Relaxed surfaces of SiPBC (P3m1)

Miller indices refer to the conventional cell with roughly a = 3.1 Å, c = 5.1 Å. A slab's termination, or an adsorbate's site, needn't be the most stable one. Unless it was free, the lattice is the bulk crystal's, which may come from another functional.

A (10-10) slab (6 B, 6 C, 6 P and 6 Si atoms), relaxed in r2SCAN with the first 8 atoms held:
24
Lattice="3.1333 0 0 0 5.2889 0 0 0 28.1921" pbc="T T F"
Si 1.567 0.004 12.287
P 1.567 2.294 12.287
B 0 3.025 13.192
C 0 4.72 13.192
Si 0 0.004 15.001
P 0 2.294 15.001
B 1.567 3.025 15.905
C 1.567 4.72 15.905
P 1.567 2.356 6.716
Si 1.567 0.216 7.159
B 0 3.018 7.704
C 0 4.694 7.73
P 0 2.314 9.536
Si 0 0.031 9.6
B 1.567 3.019 10.467
C 1.567 4.713 10.474
P 1.567 2.29 17.726
Si 1.567 5.284 17.721
B 0 3.058 18.648
C 0 4.714 18.598
P 0 2.27 20.505
Si 0 5.286 20.463
B 1.567 3.205 21.087
C 1.567 4.656 21.142

A (11-20) slab (7 B, 7 C, 7 P and 7 Si atoms), relaxed in r2SCAN:
28
Lattice="5.2889 0 0 0 5.427 0 0 0 23.1199" pbc="T T F"
P 2.302 3.685 6.634
C 4.605 1.895 7.008
B 3.124 1.995 7.084
Si 0.187 3.432 7.159
P 2.268 0.878 8.377
Si 5.272 0.9 8.417
B 3.017 4.499 8.354
C 4.69 4.534 8.428
B 3.016 1.785 9.985
C 4.7 1.791 10.009
P 2.284 3.605 9.961
Si 5.279 3.595 10.014
P 2.276 0.884 11.56
Si 5.274 0.894 11.56
B 3.005 4.497 11.56
C 4.698 4.513 11.56
B 3.016 1.785 13.135
C 4.7 1.791 13.111
Si 5.279 3.595 13.106
P 2.284 3.605 13.159
P 2.268 0.878 14.743
Si 5.272 0.9 14.703
C 4.69 4.534 14.692
B 3.017 4.499 14.766
B 3.124 1.995 16.036
Si 0.187 3.432 15.961
C 4.605 1.895 16.112
P 2.302 3.685 16.486

A (01-12) slab (14 B, 14 C, 14 P and 14 Si atoms), relaxed in r2SCAN with the first 20 atoms held:
56
Lattice="6.2666 0 0 0 7.5779 0 0 0 26.2971" pbc="T T F"
Si 0 2.594 11.5
Si 3.133 2.594 11.5
P 1.567 6.136 11.754
P 4.7 6.136 11.754
B 0 7.293 11.862
B 3.133 7.293 11.862
C 1.567 2.842 12.542
C 4.7 2.842 12.542
Si 1.567 4.537 13.394
Si 4.7 4.537 13.394
P 0 0.501 13.648
P 3.133 0.501 13.648
B 1.567 1.659 13.756
B 4.7 1.659 13.756
C 0 4.785 14.435
C 3.133 4.785 14.435
Si 0 6.481 15.287
Si 3.133 6.481 15.287
P 1.567 2.444 15.542
P 4.7 2.444 15.542
C 4.003 4.516 7.291
C 5.397 4.516 7.291
P 1.567 2.256 7.667
P 4.7 1.893 7.778
B 3.269 3.22 7.959
B 6.131 3.22 7.959
Si 3.259 6.075 8.019
Si 6.141 6.075 8.019
C 1.567 6.533 8.685
C 4.7 6.635 8.989
Si 1.567 0.786 9.498
Si 4.7 0.762 9.66
P 3.151 4.107 9.807
P 6.249 4.107 9.807
B 1.567 5.293 9.945
B 4.7 5.294 10.043
C 0.029 0.917 10.657
C 3.105 0.917 10.657
B 0 3.631 15.665
B 3.133 3.631 15.665
C 1.567 6.705 16.327
C 4.7 6.706 16.339
Si 1.567 0.832 17.137
Si 4.7 0.843 17.156
P 0.008 4.374 17.481
P 3.125 4.374 17.481
B 1.567 5.599 17.592
B 4.7 5.588 17.609
C 0.005 1.061 18.162
C 3.128 1.061 18.162
Si 0.193 2.728 19.135
Si 2.941 2.728 19.135
B 0.002 7.366 19.056
B 3.131 7.366 19.056
P 1.567 6.312 19.512
P 4.7 6.323 19.519

A (20-21) slab (8 B, 8 C, 8 P and 8 Si atoms), relaxed in r2SCAN with the first 13 atoms held:
32
Lattice="3.1333 0 0 1.5667 10.9203 0 0 0 24.3984" pbc="T T F"
Si 3.133 4.228 10.234
B 1.567 1.806 10.546
P 3.133 6.446 10.803
C 1.567 3.448 10.967
Si 3.133 9.351 11.548
B 1.567 6.929 11.86
P 1.567 0.649 12.117
C 1.567 8.571 12.282
Si 1.567 3.554 12.862
B 3.133 1.132 13.175
P 1.567 5.772 13.431
C 3.133 2.774 13.596
Si 1.567 8.677 14.176
P 1.566 1.559 7.205
B 3.133 2.473 7.876
Si 1.567 5.007 7.979
P 1.566 7.183 8.099
C 3.133 4.074 8.287
Si 1.566 10.03 8.945
B 3.133 7.598 9.21
P 3.133 1.296 9.508
C 3.133 9.213 9.631
B 3.133 6.243 14.489
P 1.567 10.845 14.823
C 3.133 7.895 14.863
Si 3.133 2.799 15.522
B 1.567 0.652 15.616
C 1.567 2.057 16.047
P 3.133 5.026 16.16
Si 3.133 7.67 16.691
B 1.567 5.821 16.94
C 1.567 7.253 17.406
